Computed properties of Ca2In2Se5 (P-3m1)

This crystal was built from Ca2Al2Se5 (P-3m1; itself a constructed crystal) by replacing Al by In.

How was it computed?
HSE06+D3: hybrid DFT (VASP), gave the structure
G0W0@r2SCAN: many-body GW (VASP), at the HSE06+D3 geometry
r2SCAN+D3(BJ): meta-GGA DFT (VASP), relaxed for itself

Computing times, on virtual CPUs of a shared Intel Xeon server
Method | k-points | One run
HSE06+D3 (VASP) | 4×4×1 | 4.3 min on 2 CPUs
r2SCAN+D3(BJ) (VASP) | 7×7×2 | 4.9 min on 1 CPU
r2SCAN+rVV10 (VASP) | 7×7×2 | 12 min on 1 CPU
M06-SX (VASP) | 4×4×1 | 4.3 min on 2 CPUs
G0W0@r2SCAN (VASP) | 4×4×1 | 19 min on 16 CPUs
evGW@r2SCAN (VASP) | 3×3×1 | 7.4 min on 16 CPUs
One run is the wall time to compute the 9-atom cell from scratch, at fixed geometry with those k-points, plus any analysis of its bands, orbitals and charges, which differs between methods. Semilocal runs correct the energies, forces and stresses of HSE06+D3 (VASP) for a coarse k-mesh, and a single run's time leaves them out.

The G0W0@r2SCAN gap is rough, as its basis and k-mesh aren't fully converged. HSE06+D3 (VASP): In tests on layered crystals, this functional mostly had a layer's own lattice within 1%, but put the layers 2 to 3% too far apart. The HSE06+D3 k-mesh is coarse, which can put its gap about 0.05 eV off.

Where are the atoms?
Trigonal, P-3m1 (No. 164), with a = 4.183 Å, c = 17.062 Å
In 2d (2/3, 1/3, 0.3380)
Ca 2d (1/3, 2/3, 0.1009)
Se 1a (0, 0, 0), 2d (1/3, 2/3, 0.4044), 2d (2/3, 1/3, 0.1927)

What does the calculation predict?
Property | HSE06+D3 | G0W0@r2SCAN | r2SCAN+D3(BJ)
Band gap (eV) | 1.03 | 1.44 | 0.59
Formation energy (eV/atom) | n/a | n/a | −1.401
Volume per atom (Å³) | 28.73 | n/a | 28.40
Harmonic-mean electron mass (m_e) | n/a | n/a | 0.154

In HSE06+D3 the gap is direct; the valence edge is mainly Se p; the conduction edge is mainly In s and Se s. evGW@r2SCAN tends to overestimate gaps. The self-consistent evGW@r2SCAN in the program VASP gives a band gap of 1.65 eV. Local-orbital LDA in the program GPAW disagrees on the band gap, giving 0.00 eV. Rev-vdW-DF2 in the program VASP disagrees on the band gap, giving 0.04 eV.

What is known of its stability?
At 0 K, rev-vdW-DF2 in the program VASP finds no imaginary vibration at the zone centre.